Relaxed surfaces of Ga3AlO6 (P-1)

Miller indices refer to the conventional cell with roughly a = 6.1 Å, b = 6.3 Å, c = 6.6 Å, alpha = 71.4°, beta = 62.5°, gamma = 76.1°. A slab's termination, or an adsorbate's site, needn't be the most stable one. Unless it was free, the lattice is the bulk crystal's, which may come from another functional.

A (010) slab (4 Al, 12 Ga and 24 O atoms), relaxed in r2SCAN:
40
Lattice="6.0014 0 0 -2.9989 5.7642 0 0 0 23.9574" pbc="T T F"
O 4.447 1.204 7.045
O -1.454 4.512 7.035
O 1.463 4.511 7.025
O 1.563 1.201 7.05
Al 0.008 5.73 7.319
Ga 3.004 5.744 7.28
Ga 1.519 2.862 7.889
Ga 4.491 2.86 7.893
O 0.006 2.849 8.948
O 3.004 2.896 9.004
O 0.015 5.69 9.128
O 2.997 5.742 9.167
Ga -1.485 5.745 10.173
Ga 1.496 5.744 10.208
Ga 0.008 2.768 10.873
Al 3.002 2.811 10.888
O 1.563 1.599 11.008
O 4.449 1.61 11.021
O -1.532 4.123 11.068
O 1.545 4.125 11.103
O 0.046 2.987 12.889
O 2.971 2.985 12.855
O 0.067 5.5 12.936
O 2.953 5.512 12.95
Ga -1.494 4.342 13.084
Al 1.514 4.299 13.069
Ga 3.02 1.366 13.75
Ga -0.001 1.366 13.784
O 1.518 1.368 14.79
O 4.501 1.42 14.829
O 1.512 4.214 14.953
O -1.492 4.261 15.009
Ga 2.997 4.248 16.068
Ga 0.025 4.25 16.065
Al 4.508 1.381 16.638
Ga 1.512 1.366 16.677
O -0.05 0.145 16.907
O 3.068 0.142 16.913
O -0.032 2.598 16.923
O 3.052 2.599 16.932
